Relaxed point defects in BaScAgTe3 (Cmcm)

Each is one defect in a periodic cell, named by the atoms that it adds and removes. Nearby atoms may have rearranged, and its site needn't be the most stable one. Unless it was free, the lattice is the bulk crystal's, which may come from another functional.

One Te vacancy (Ag8Ba8Sc8Te23, charge +2), loosely relaxed in r2SCAN+rVV10:
47
Lattice="-6.6226 -7.3859 0 4.4151 0 11.1483 -11.0376 7.3859 0" pbc="T T T"
Sc -13.337 0.007 0.005
Te -11.065 -1.998 0.437
Te -2.215 -1.95 0.445
Te -8.842 5.38 0.435
Te -8.925 1.026 2.627
Ag -15.467 -0.526 2.748
Te -4.363 1.049 2.668
Ba -6.662 3.74 2.729
Te -6.601 -6.225 2.786
Ba -4.347 -3.602 2.825
Ag -11.112 -0.632 2.818
Ag -2.128 -0.547 2.801
Te -13.242 1.1 2.765
Ba -11.016 3.786 2.775
Ba -8.88 -3.591 2.853
Ag -6.653 0.088 3.649
Te -6.606 -2.152 5.1
Te -11.099 -2.069 5.133
Te -2.151 -2.009 5.111
Te -8.832 5.386 5.075
Sc -13.263 -0.038 5.563
Sc 0.028 -0.002 5.556
Sc -8.935 -0.116 5.651
Sc -4.341 -0.092 5.673
Te -4.409 -5.422 6.04
Te -11.008 1.928 5.972
Te -6.63 1.915 6.009
Te -2.232 1.959 5.996
Ba -2.119 -3.814 8.175
Ba -8.853 3.648 8.241
Ba -6.663 -3.851 8.347
Ag -6.582 0.464 8.329
Ag -2.257 0.503 8.289
Ba -4.41 3.561 8.347
Te -8.839 -1.149 8.371
Ag -10.991 0.574 8.366
Ag 2.244 0.571 8.414
Te -6.592 6.298 8.361
Te -4.401 -1.214 8.461
Te 0.015 -1.067 8.451
Te -6.762 2.069 10.594
Te -4.206 -5.188 10.663
Te -2.215 1.772 10.723
Te -11.05 2.073 10.67
Sc -4.758 0.181 11.043
Sc -13.162 0.014 11.142
Sc 0.384 0.267 11.057

One Ba vacancy (Ag8Ba7Sc8Te24, charge -2), loosely relaxed in r2SCAN+rVV10:
47
Lattice="-6.6226 -7.3859 0 4.4151 0 11.1483 -11.0376 7.3859 0" pbc="T T T"
Sc -13.221 -0.058 0.018
Sc -8.866 -0.012 0.035
Sc -4.462 -0.001 0.047
Te -8.84 5.423 0.444
Te -11.043 -1.983 0.474
Te -6.656 -2.034 0.456
Te -2.193 -1.99 0.477
Te -6.647 -6.272 2.782
Ba -8.992 -3.615 2.78
Ba -4.416 -3.596 2.784
Ag -6.663 -0.627 2.794
Ag -15.409 -0.526 2.773
Ag -10.968 -0.503 2.796
Ag -2.323 -0.483 2.786
Te -13.206 1.147 2.773
Te -4.544 1.133 2.785
Te -8.742 1.155 2.779
Ba -10.907 3.806 2.774
Te -11.043 -1.978 5.114
Te -6.642 -2.046 5.124
Te -2.185 -2.002 5.089
Te -8.823 5.418 5.107
Sc -13.23 -0.042 5.508
Sc -8.845 -0.013 5.514
Sc -4.447 -0.004 5.549
Sc 0.035 -0.031 5.575
Te -4.416 -5.382 6.037
Te -11.033 2.01 6.031
Te -6.614 1.991 6.021
Te -2.221 1.97 6.027
Ba -2.215 -3.82 8.34
Te -4.402 -1.154 8.343
Ag -11.013 0.529 8.35
Ag -6.579 0.538 8.332
Ba -8.788 3.582 8.326
Te -6.616 6.276 8.337
Ba -6.639 -3.805 8.382
Te 0.005 -1.151 8.378
Te -8.812 -1.118 8.363
Ag -2.192 0.523 8.369
Ag 2.2 0.523 8.354
Ba -4.419 3.587 8.358
Te -4.428 -5.408 10.687
Te -11.018 2.008 10.666
Te -6.618 2 10.666
Te -2.215 1.976 10.686
Sc -13.206 -0.02 11.146

One Sc vacancy (Ag8Ba8Sc7Te24, charge -3), loosely relaxed in r2SCAN+rVV10:
47
Lattice="-6.6226 -7.3859 0 4.4151 0 11.1483 -11.0376 7.3859 0" pbc="T T T"
Sc -13.299 0.029 0.039
Sc -8.83 0 0
Te -11.017 -1.956 0.478
Te -6.682 -1.993 0.481
Te -2.404 -2.036 0.487
Te -8.625 5.332 0.493
Ba -11.057 3.974 2.6
Ba -8.833 -3.655 2.737
Ag -2.225 -0.519 2.747
Ag -15.454 -0.446 2.699
Te -6.652 -6.262 2.826
Ba -4.451 -3.655 2.792
Ag -11.027 -0.524 2.806
Ag -6.698 -0.523 2.791
Te -4.458 1.104 2.807
Te -13.198 1.162 2.831
Te -8.857 1.184 2.804
Ba -6.587 3.818 2.81
Te -8.854 5.408 5.047
Te -10.984 -2.011 5.107
Te -6.636 -1.994 5.105
Te -2.214 -2.004 5.102
Sc -0.004 0.039 5.481
Sc -8.851 0.018 5.585
Sc -4.393 -0.018 5.563
Sc -13.239 -0.037 5.671
Te -11.03 2.006 6.047
Te -6.608 1.993 6.047
Te -2.26 2.012 6.045
Te -4.391 -5.406 6.103
Ba -6.653 -3.819 8.344
Te -4.388 -1.185 8.346
Te -0.05 -1.161 8.32
Te -8.786 -1.106 8.343
Ag -2.221 0.525 8.345
Te -6.594 6.262 8.328
Ag 2.206 0.446 8.447
Ag -11.02 0.519 8.401
Ag -6.547 0.522 8.36
Ba -8.802 3.649 8.36
Ba -4.415 3.657 8.415
Ba -2.187 -3.974 8.55
Te -4.624 -5.332 10.653
Te -10.838 2.038 10.661
Te -6.563 1.994 10.668
Te -2.228 1.957 10.673
Sc 0.053 -0.029 11.111

One Sc vacancy (Ag8Ba8Sc7Te24, charge -2, atomic moments summing to 0.7 μB), loosely relaxed in r2SCAN+rVV10:
47
Lattice="-6.6226 -7.3859 0 4.4151 0 11.1483 -11.0376 7.3859 0" pbc="T T T"
Sc -13.26 0.026 0.038
Sc -8.83 -0.001 0.001
Te -2.409 -2.053 0.463
Te -11.008 -1.976 0.467
Te -6.678 -2.001 0.481
Te -8.623 5.353 0.476
Ba -11.039 3.976 2.605
Ag -2.245 -0.54 2.743
Ag -15.435 -0.449 2.703
Te -6.658 -6.305 2.805
Ba -8.833 -3.661 2.752
Ba -4.465 -3.669 2.81
Ag -11.017 -0.531 2.787
Ag -6.701 -0.529 2.793
Te -4.462 1.094 2.809
Te -13.184 1.157 2.82
Te -8.857 1.181 2.799
Ba -6.588 3.816 2.811
Te -10.985 -2.004 5.102
Te -6.64 -1.998 5.106
Te -2.219 -2.007 5.105
Te -8.847 5.414 5.058
Sc -0.008 0.037 5.494
Sc -8.844 0.021 5.582
Sc -4.401 -0.021 5.567
Sc -13.236 -0.034 5.657
Te -11.024 2.009 6.046
Te -6.606 1.998 6.044
Te -2.26 2.004 6.05
Te -4.399 -5.412 6.091
Ba -6.654 -3.815 8.34
Te -0.061 -1.156 8.33
Te -8.784 -1.094 8.341
Ba -8.786 3.668 8.34
Te -6.587 6.306 8.345
Te -4.388 -1.18 8.351
Ag -11 0.541 8.407
Ag -6.545 0.528 8.358
Ag -2.228 0.53 8.364
Ag 2.188 0.45 8.445
Ba -4.412 3.662 8.399
Ba -2.206 -3.975 8.546
Te -4.623 -5.353 10.673
Te -6.566 2 10.67
Te -2.237 1.975 10.683
Te -10.835 2.053 10.689
Sc 0.015 -0.026 11.113

One interstitial Ag atom (Ag9Ba8Sc8Te24, charge +1), relaxed in r2SCAN+rVV10:
49
Lattice="-6.6226 -7.3859 0 4.4151 0 11.1483 -11.0376 7.3859 0" pbc="T T T"
Sc -0.095 0.058 0.037
Sc -4.351 -0.054 0.066
Sc -13.225 0.016 0.091
Te -11.056 -2.014 0.486
Te -6.614 -2.016 0.482
Te -2.199 -2.023 0.516
Ag -8.8 2.837 0.568
Te -8.855 5.543 0.555
Te -6.647 -6.276 2.825
Ba -8.814 -3.576 2.81
Ba -4.429 -3.599 2.831
Ag -11.047 -0.511 2.762
Ag -6.627 -0.51 2.77
Ag -2.253 -0.53 2.819
Te -13.226 1.147 2.844
Te -8.836 1.131 2.822
Te -4.43 1.148 2.797
Ag -15.44 -0.479 2.932
Ba -11.088 3.861 2.972
Ba -6.564 3.862 2.958
Te -6.632 -1.953 5.118
Te -10.996 -1.925 5.141
Te -2.231 -1.96 5.171
Te -8.821 5.411 5.199
Sc -4.427 0.02 5.57
Sc -0.005 0.028 5.626
Sc -13.24 0.03 5.657
Sc -8.814 0.018 5.703
Te -2.21 2.023 6.004
Te -4.404 -5.376 6.07
Te -11.027 2.006 6.095
Te -6.631 2.02 6.051
Ba -6.611 -3.792 8.31
Ag -6.565 0.5 8.317
Ag -2.248 0.518 8.269
Ba -4.404 3.614 8.258
Ba -2.183 -3.81 8.406
Te -4.403 -1.16 8.375
Te -8.806 -1.119 8.427
Te -0.007 -1.089 8.408
Ag -11.001 0.534 8.403
Ag 2.23 0.537 8.392
Ba -8.859 3.625 8.386
Te -6.606 6.277 8.427
Te -6.729 1.986 10.61
Te -2.066 1.951 10.597
Te -4.438 -5.378 10.714
Te -11.036 1.969 10.743
Sc -4.394 -0.132 11.128

One interstitial Ba atom (Ag8Ba9Sc8Te24, charge +2), loosely relaxed in r2SCAN+rVV10:
49
Lattice="-6.6226 -7.3859 0 4.4151 0 11.1483 -11.0376 7.3859 0" pbc="T T T"
Sc -11.05 7.32 0.069
Sc -13.47 -0.136 0.251
Te -6.903 -1.649 0.358
Te -2.208 -2.073 0.507
Ba -8.057 1.947 0.544
Te -8.928 5.213 0.584
Te -11.486 -2.411 0.752
Ag -10.868 -0.45 2.539
Te -4.468 1.253 2.602
Ag -6.722 -0.265 2.702
Te -6.628 -6.355 2.817
Ba -8.786 -3.575 2.769
Ba -4.445 -3.629 2.759
Ag -2.338 -0.506 2.765
Ag -15.469 -0.651 2.883
Te -13.254 0.99 2.934
Ba -11.171 3.8 2.978
Te -8.948 1.253 3.443
Ba -6.61 3.91 3.442
Te -6.618 -1.83 4.891
Te -2.262 -1.961 5.102
Te -10.9 -1.9 5.164
Sc -4.378 0.105 5.334
Te -8.917 5.392 5.287
Sc -0.001 -0.024 5.578
Sc -13.17 -0.051 5.765
Te -2.194 2.023 5.835
Sc -8.828 -0.017 5.947
Te -4.264 -5.495 5.985
Te -6.559 1.977 6.194
Te -11.078 1.978 6.267
Ba -6.372 -3.579 7.614
Te -4.283 -1.054 8.137
Ag -2.093 0.522 8.126
Ba -4.273 3.608 8.16
Te 0.086 -1.184 8.359
Ag -6.57 0.437 8.383
Ag 2.268 0.533 8.374
Ba -2.131 -3.787 8.459
Ag -10.991 0.414 8.505
Ba -8.811 3.517 8.493
Te -6.59 6.161 8.468
Te -8.756 -1.206 8.597
Te -1.153 2.25 9.956
Te -4.172 -5.396 10.693
Sc -5.171 -0.885 10.765
Te -6.745 1.669 10.82
Te -11.036 1.91 10.809
Sc 0.272 0.045 11.001

One interstitial Ba atom (Ag8Ba9Sc8Te24, charge +1, atomic moments summing to 0.7 μB), loosely relaxed in r2SCAN+rVV10:
49
Lattice="-6.6226 -7.3859 0 4.4151 0 11.1483 -11.0376 7.3859 0" pbc="T T T"
Sc -11.045 7.312 0.063
Sc -13.444 -0.146 0.27
Te -6.834 -1.698 0.369
Te -2.239 -2.046 0.489
Ba -8.175 1.721 0.543
Te -8.931 5.176 0.572
Te -11.504 -2.36 0.856
Ag -10.841 -0.357 2.548
Te -4.473 1.265 2.601
Ba -4.46 -3.609 2.739
Ag -2.343 -0.487 2.75
Ag -6.704 -0.307 2.733
Te -6.631 -6.338 2.804
Ba -8.805 -3.547 2.78
Ag -15.481 -0.651 2.848
Te -13.274 1.013 2.949
Ba -11.168 3.784 2.926
Ba -6.64 3.904 3.414
Te -8.912 1.27 3.509
Te -6.606 -1.854 4.936
Te -2.238 -1.966 5.063
Te -10.904 -1.908 5.19
Sc -4.365 0.123 5.311
Te -8.927 5.403 5.268
Sc -0.013 -0.013 5.562
Sc -13.161 -0.051 5.76
Te -2.168 2.044 5.84
Te -4.255 -5.491 5.983
Sc -8.808 -0.045 5.976
Te -6.531 2.002 6.188
Te -11.077 1.967 6.287
Ba -6.332 -3.606 7.688
Te -4.209 -1.02 8.031
Ag -2.036 0.594 8.185
Ba -4.255 3.605 8.196
Te 0.087 -1.17 8.335
Ag -6.522 0.447 8.358
Ag 2.281 0.524 8.367
Ba -2.132 -3.795 8.476
Ag -10.951 0.381 8.517
Ba -8.815 3.522 8.484
Te -6.577 6.156 8.459
Te -8.7 -1.223 8.619
Te -1.236 2.342 10.059
Sc -5.203 -0.98 10.631
Te -4.212 -5.401 10.68
Te -6.858 1.716 10.769
Te -11.06 1.895 10.804
Sc 0.191 0.058 10.98

One interstitial Sc atom (Ag8Ba8Sc9Te24, charge +3), loosely relaxed in r2SCAN+rVV10:
49
Lattice="-6.6226 -7.3859 0 4.4151 0 11.1483 -11.0376 7.3859 0" pbc="T T T"
Sc -13.342 -0.016 0.055
Te -6.605 -2.12 0.318
Te -11.152 -2.13 0.438
Te -2.128 -2.067 0.427
Te -8.853 5.341 0.471
Sc -6.601 0.246 1.473
Te -8.932 1.089 2.64
Te -6.689 -6.26 2.684
Ba -4.414 -3.632 2.74
Ba -8.784 -3.483 2.749
Ag -11.094 -0.63 2.746
Te -4.324 1.172 2.673
Ag -2.222 -0.609 2.75
Ag -15.513 -0.498 2.754
Te -13.238 1.088 2.781
Ba -11.044 3.801 2.812
Ba -6.672 3.932 2.867
Ag -6.641 0.539 4.154
Te -6.58 -2.018 5.021
Te -11.033 -2.012 5.117
Te -2.178 -2.025 5.073
Te -8.857 5.414 5.084
Sc 0.03 0.043 5.409
Sc -13.263 -0.009 5.565
Sc -4.229 -0.092 5.66
Sc -8.95 -0.108 5.835
Te -4.415 -5.385 5.946
Te -11.005 1.937 5.999
Te -2.233 2.008 5.952
Te -6.688 2.162 6.226
Ba -6.599 -3.852 8.232
Ba -2.171 -3.879 8.247
Te 0.002 -1.123 8.189
Ag -2.225 0.484 8.214
Te -4.401 -1.204 8.301
Ag -10.995 0.502 8.348
Ag -6.597 0.455 8.335
Ag 2.217 0.532 8.26
Te -6.616 6.265 8.322
Te -8.816 -1.189 8.445
Ba -8.889 3.614 8.391
Ba -4.429 3.597 8.363
Te -2.195 1.953 10.549
Te -4.363 -5.399 10.599
Te -11.036 1.962 10.669
Te -6.686 1.957 10.653
Sc 0.39 -0.132 10.789
Sc -4.843 -0.148 10.905
Sc -13.168 -0.035 11.075

Te in place of one Ag atom (Ag7Ba8Sc8Te25, charge +3), loosely relaxed in r2SCAN+rVV10:
48
Lattice="-6.6226 -7.3859 0 4.4151 0 11.1483 -11.0376 7.3859 0" pbc="T T T"
Sc -13.288 0.041 0.036
Te -11.055 -1.972 0.417
Te -2.196 -1.991 0.39
Te -8.827 5.422 0.445
Te -6.596 -1.714 0.778
Te -9.148 1.101 2.645
Ba -4.354 -3.67 2.728
Te -4.181 1.112 2.678
Ba -6.662 3.78 2.681
Ba -11.049 3.923 2.735
Te -6.638 -6.271 2.79
Ba -8.835 -3.513 2.769
Ag -11.244 -0.718 2.826
Ag -2.09 -0.67 2.782
Ag -15.428 -0.479 2.772
Te -13.207 1.15 2.779
Te -6.666 -0.123 3.303
Te -6.52 -2.269 5.136
Te -11.116 -2.11 5.142
Te -2.166 -2.053 5.128
Te -8.824 5.371 5.073
Sc -13.309 -0.027 5.576
Sc 0.047 -0.018 5.551
Sc -9.134 -0.083 5.742
Sc -4.109 -0.036 5.713
Te -6.651 1.785 5.803
Te -11.067 1.973 6
Te -2.163 2.016 6.038
Te -4.455 -5.394 6.058
Ag -6.527 0.516 8.233
Ba -2.188 -3.874 8.311
Ag -10.989 0.532 8.347
Ba -8.843 3.607 8.287
Te -6.62 6.296 8.347
Te -4.356 -1.177 8.377
Te -8.789 -1.118 8.37
Te -0.029 -1.135 8.373
Ag 2.175 0.52 8.398
Ag -2.213 0.56 8.364
Ba -4.399 3.627 8.374
Ba -6.61 -3.839 8.5
Te -6.663 2.003 10.562
Te -4.335 -5.339 10.699
Te -11.045 2.026 10.654
Te -2.227 1.982 10.694
Sc 0.151 0.043 11.022
Sc -4.536 0.072 11.016
Sc -13.214 0.004 11.135

Te in place of one Ag atom (Ag7Ba8Sc8Te25, charge +1), relaxed in r2SCAN+rVV10:
48
Lattice="-6.6226 -7.3859 0 4.4151 0 11.1483 -11.0376 7.3859 0" pbc="T T T"
Sc -8.979 0.117 0.023
Sc -11.035 7.364 0.002
Te -6.825 -1.998 0.237
Te -11.098 -1.969 0.441
Te -2.264 -1.986 0.447
Te -8.873 5.396 0.453
Te -6.65 -6.244 2.78
Ba -4.244 -3.885 2.778
Ba -8.815 -3.468 2.776
Te -5.973 -1.025 2.798
Ag -10.849 -0.586 2.802
Ag -15.483 -0.505 2.776
Ag -2.171 -0.547 2.77
Te -13.146 0.962 2.787
Te -8.79 1.158 2.783
Te -4.3 1.286 2.795
Ba -11.037 3.77 2.778
Ba -6.66 3.881 2.788
Te -11.089 -1.998 5.141
Te -2.26 -1.974 5.109
Te -8.891 5.402 5.108
Te -6.801 -2.001 5.348
Sc -0.028 0.003 5.546
Sc -13.295 -0.03 5.588
Sc -8.963 0.086 5.574
Sc -4.329 0.067 5.703
Te -11.108 2.023 6.019
Te -6.629 1.984 6.019
Te -2.21 2.042 6.021
Te -4.466 -5.398 6.051
Ba -2.226 -3.828 8.288
Te -8.804 -1.117 8.349
Ag -10.985 0.532 8.326
Ag -2.209 0.574 8.329
Ba -8.841 3.608 8.321
Te -4.41 -1.112 8.386
Te -0.022 -1.111 8.354
Ag 2.209 0.517 8.382
Ag -6.581 0.569 8.368
Ba -4.425 3.609 8.378
Te -6.615 6.282 8.363
Ba -6.615 -3.833 8.454
Te -4.398 -5.389 10.7
Te -11.068 1.992 10.655
Te -6.703 2.042 10.676
Te -2.221 1.97 10.702
Sc 0.083 0.031 11.039
Sc -8.884 -0.005 11.121

Te in place of one Ba atom (Ag8Ba7Sc8Te25, charge +2), relaxed in r2SCAN+rVV10:
48
Lattice="-6.6226 -7.3859 0 4.4151 0 11.1483 -11.0376 7.3859 0" pbc="T T T"
Sc -8.635 0.127 0.09
Te -2.24 -2.027 0.425
Te -8.947 5.376 0.371
Te -6.646 -1.99 0.475
Te -11.267 -2.029 0.668
Ag -2.045 -0.624 2.742
Te -13.247 1.074 2.74
Te -6.549 -6.34 2.76
Ba -8.768 -3.627 2.8
Ba -4.405 -3.583 2.78
Ag -15.288 -0.726 2.753
Ag -6.547 -0.524 2.792
Te -4.281 1.042 2.822
Te -8.599 1.289 2.789
Ba -10.97 3.747 2.764
Ag -10.757 -0.302 2.872
Te -5.895 3.896 2.85
Te -11.29 -2.076 4.958
Te -6.638 -1.96 5.134
Te -2.265 -1.962 5.112
Te -8.957 5.401 5.141
Sc -13.487 0.014 5.527
Sc -8.651 0.178 5.51
Sc -0.035 0.004 5.582
Sc -4.42 -0.009 5.689
Te -4.491 -5.357 6.021
Te -11.085 1.89 5.964
Te -6.556 2.098 5.959
Te -2.252 1.996 6.09
Te -8.875 -1.089 8.241
Ag -6.645 0.57 8.2
Ba -2.239 -3.814 8.321
Ag 2.164 0.54 8.332
Te -6.704 6.225 8.273
Ba -6.658 -3.782 8.366
Te -0.035 -1.143 8.361
Ag -11.129 0.492 8.36
Ag -2.227 0.536 8.436
Ba -8.889 3.52 8.353
Ba -4.438 3.571 8.443
Te -4.475 -1.107 8.53
Te -4.455 -5.396 10.664
Te -6.649 1.795 10.689
Te -11.114 1.995 10.654
Te -2.133 2.034 10.745
Sc -9.066 -0.021 11.123
Sc 0.006 -0.015 11.066
Sc 4.353 -0.025 11.078

Te in place of one Ba atom (Ag8Ba7Sc8Te25, charge -2), loosely relaxed in r2SCAN+rVV10:
48
Lattice="-6.6226 -7.3859 0 4.4151 0 11.1483 -11.0376 7.3859 0" pbc="T T T"
Sc -6.579 -7.3 0.014
Sc -4.422 0.03 0.023
Sc -13.188 0.06 0.045
Te -10.973 -1.958 0.414
Te -6.564 -2.032 0.427
Te -8.821 5.634 0.365
Te -2.138 -1.938 0.457
Te -7.586 3.181 2.735
Te -6.614 -6.22 2.795
Ba -8.945 -3.585 2.8
Ba -4.357 -3.57 2.775
Ag -11.878 -1.179 2.802
Ag -6.628 -0.648 2.796
Ag -15.34 -0.45 2.788
Ag -2.301 -0.45 2.776
Te -8.983 0.81 2.777
Te -4.513 1.137 2.769
Te -13.127 1.235 2.791
Ba -10.83 3.888 2.756
Te -6.579 -2.062 5.139
Te -2.126 -1.969 5.08
Te -10.953 -1.945 5.188
Te -8.791 5.606 5.206
Sc -4.404 0.01 5.484
Sc 0.064 0.034 5.585
Sc -13.18 0.058 5.585
Sc -8.726 -0.034 5.714
Te -6.596 1.982 6.015
Te -2.204 1.996 6.043
Te -10.928 2.057 6.03
Te -4.353 -5.309 6.059
Ba -2.122 -3.778 8.329
Te -4.389 -1.195 8.303
Ag -10.92 0.591 8.348
Ag -6.554 0.553 8.317
Ba -4.379 3.587 8.331
Ba -8.74 3.653 8.329
Ba -6.62 -3.857 8.399
Te -8.762 -1.13 8.417
Te 0.059 -1.085 8.363
Ag -2.211 0.504 8.387
Ag 2.284 0.562 8.359
Te -6.536 6.333 8.359
Te -4.395 -5.342 10.68
Te -6.528 2.023 10.659
Te -2.214 1.969 10.671
Te -10.95 2.094 10.654
Sc -4.336 -0.053 10.98

Te in place of one Ba atom (Ag8Ba7Sc8Te25, charge -4), relaxed in r2SCAN+rVV10:
48
Lattice="-6.6226 -7.3859 0 4.4151 0 11.1483 -11.0376 7.3859 0" pbc="T T T"
Sc -6.657 -7.308 0.046
Sc -13.178 -0.051 0.03
Sc -4.468 0.071 0.064
Te -10.984 -1.931 0.33
Te -8.936 5.619 0.34
Te -6.534 -2.035 0.468
Te -2.14 -1.966 0.465
Ba -10.547 3.651 2.748
Te -6.654 -6.139 2.813
Ba -4.282 -3.618 2.784
Ba -9.007 -3.385 2.813
Ag -12.347 -1.602 2.796
Ag -6.528 -0.529 2.813
Ag -2.23 -0.479 2.784
Ag -15.379 -0.428 2.78
Te -9.115 0.406 2.765
Te -13.059 1.138 2.769
Te -4.415 1.183 2.807
Te -7.151 3.492 2.77
Te -6.539 -2.072 5.122
Te -2.113 -2 5.079
Te -8.902 5.584 5.211
Te -10.991 -1.941 5.267
Sc -13.199 -0.031 5.545
Sc -4.442 0.027 5.513
Sc -8.742 -0.032 5.578
Sc -0.007 0.027 5.594
Te -6.654 2.05 5.891
Te -4.368 -5.333 6.049
Te -10.975 2.034 6.029
Te -2.228 1.989 6.123
Ag -6.524 0.565 8.178
Ba -2.148 -3.786 8.333
Te -4.369 -1.178 8.323
Ag -10.951 0.553 8.347
Ba -8.776 3.618 8.312
Ba -4.411 3.603 8.35
Ba -6.645 -3.826 8.437
Te -8.769 -1.118 8.368
Te 0.02 -1.071 8.395
Ag 2.221 0.595 8.388
Te -6.603 6.346 8.352
Ag -2.214 0.575 8.563
Te -6.576 1.984 10.599
Te -4.414 -5.303 10.704
Te -10.967 2.064 10.653
Te -2.259 2.066 10.859
Sc -4.324 -0.039 11.073

Te in place of one Ba atom (Ag8Ba7Sc8Te25, charge -1, atomic moments summing to 0.6 μB), relaxed in r2SCAN+rVV10:
48
Lattice="-6.6226 -7.3859 0 4.4151 0 11.1483 -11.0376 7.3859 0" pbc="T T T"
Sc -6.581 -7.321 0.02
Sc -13.157 0.046 0.046
Sc -4.397 0.01 0.033
Te -6.57 -2.023 0.422
Te -10.946 -1.944 0.414
Te -8.78 5.545 0.396
Te -2.145 -1.957 0.465
Te -6.606 -6.245 2.797
Ba -8.939 -3.606 2.792
Ba -4.376 -3.583 2.776
Ag -11.884 -1.179 2.797
Ag -6.641 -0.638 2.788
Ag -15.33 -0.468 2.778
Ag -2.294 -0.459 2.779
Te -9.005 0.819 2.753
Te -4.508 1.127 2.763
Te -13.136 1.233 2.791
Te -7.598 3.215 2.792
Ba -10.902 3.924 2.784
Te -6.581 -2.04 5.13
Te -2.14 -1.962 5.094
Te -10.941 -1.933 5.178
Te -8.771 5.586 5.197
Sc -4.391 0.009 5.466
Sc 0.053 0.045 5.593
Sc -13.153 0.058 5.584
Sc -8.731 -0.027 5.707
Te -6.607 2.014 5.973
Te -2.2 2.003 6.038
Te -10.924 2.061 6.026
Te -4.353 -5.324 6.058
Ba -2.137 -3.79 8.339
Te -4.394 -1.154 8.285
Ag -10.93 0.59 8.335
Ag -6.567 0.577 8.294
Ba -4.377 3.609 8.322
Ba -8.749 3.658 8.347
Ba -6.6 -3.833 8.397
Te -8.76 -1.112 8.412
Te 0.041 -1.084 8.371
Ag -2.209 0.527 8.383
Ag 2.272 0.547 8.356
Te -6.535 6.328 8.379
Te -6.533 2.022 10.644
Te -4.385 -5.37 10.692
Te -10.955 2.046 10.672
Te -2.202 1.989 10.684
Sc -4.321 -0.041 10.971

Te in place of one Ba atom (Ag8Ba7Sc8Te25, charge -3, atomic moments summing to 0.6 μB), loosely relaxed in r2SCAN+rVV10:
48
Lattice="-6.6226 -7.3859 0 4.4151 0 11.1483 -11.0376 7.3859 0" pbc="T T T"
Sc -13.168 -0.037 0.015
Sc -6.627 -7.325 0.055
Sc -4.424 0.041 0.082
Te -10.989 -1.945 0.336
Te -8.868 5.552 0.371
Te -6.536 -2.026 0.465
Te -2.122 -1.983 0.487
Te -7.187 3.503 2.699
Te -6.654 -6.161 2.813
Ba -4.307 -3.637 2.78
Ba -8.981 -3.392 2.812
Ag -12.324 -1.613 2.811
Ag -6.547 -0.524 2.804
Ag -2.259 -0.474 2.776
Ag -15.388 -0.432 2.787
Te -9.135 0.437 2.762
Te -13.069 1.118 2.774
Te -4.429 1.197 2.794
Ba -10.64 3.682 2.789
Te -6.536 -2.039 5.123
Te -2.121 -1.987 5.077
Te -8.898 5.591 5.222
Te -11.002 -1.944 5.264
Sc -4.392 0.009 5.477
Sc -13.2 -0.016 5.564
Sc -8.778 -0.018 5.552
Sc 0 0.047 5.61
Te -6.639 2.038 5.92
Te -10.986 2.043 6.042
Te -4.363 -5.328 6.06
Te -2.223 2.012 6.086
Ag -6.554 0.582 8.225
Ba -2.15 -3.774 8.347
Te -4.39 -1.146 8.318
Ba -8.784 3.637 8.33
Ba -4.403 3.619 8.345
Ba -6.629 -3.815 8.421
Te -8.77 -1.111 8.351
Te 0.019 -1.066 8.408
Ag -10.952 0.555 8.351
Ag 2.233 0.584 8.384
Te -6.593 6.336 8.385
Ag -2.218 0.562 8.474
Te -6.568 2 10.619
Te -4.394 -5.337 10.715
Te -10.968 2.041 10.668
Te -2.227 2.021 10.776
Sc -4.341 -0.04 11.092

Te in place of one Sc atom (Ag8Ba8Sc7Te25, charge +1), loosely relaxed in r2SCAN+rVV10:
48
Lattice="-6.6226 -7.3859 0 4.4151 0 11.1483 -11.0376 7.3859 0" pbc="T T T"
Sc -8.834 -0.007 0.01
Sc -4.524 -0.025 0.029
Te -0.002 -0.007 0.008
Te -2.274 -2.084 0.421
Te -11.032 -2.01 0.476
Te -6.657 -2.03 0.47
Te -8.763 5.412 0.475
Te -6.657 -6.325 2.84
Ba -8.846 -3.614 2.8
Ba -4.458 -3.61 2.848
Ag -2.299 -0.619 2.794
Ag -11.055 -0.548 2.802
Ag -6.661 -0.547 2.78
Te -8.846 1.122 2.788
Te -4.438 1.084 2.794
Te -13.213 1.166 2.776
Ba -11.015 3.841 2.813
Ag -15.377 -0.522 2.851
Ba -6.609 3.766 2.853
Te -11.038 -1.978 5.145
Te -6.646 -1.997 5.116
Te -2.223 -2.037 5.135
Te -8.789 5.4 5.155
Sc -13.222 0.064 5.49
Sc -8.826 0.011 5.57
Sc -4.42 -0.029 5.596
Sc -0.024 -0.077 5.673
Te -4.456 -5.414 6.012
Te -11.023 2.022 6.029
Te -2.21 1.96 6.022
Te -6.598 1.979 6.05
Ba -2.222 -3.855 8.343
Ba -6.646 -3.781 8.313
Ag 2.126 0.507 8.313
Ba -8.8 3.593 8.316
Te -6.591 6.312 8.321
Te -0.038 -1.183 8.386
Te -8.809 -1.1 8.373
Te -4.399 -1.137 8.38
Ag -6.584 0.531 8.385
Ag -2.188 0.534 8.364
Ag -10.947 0.605 8.372
Ba -4.396 3.602 8.369
Te -4.487 -5.428 10.689
Te -6.597 2.012 10.693
Te -2.217 1.994 10.69
Te -10.976 2.068 10.748
Sc -8.73 0.006 11.139
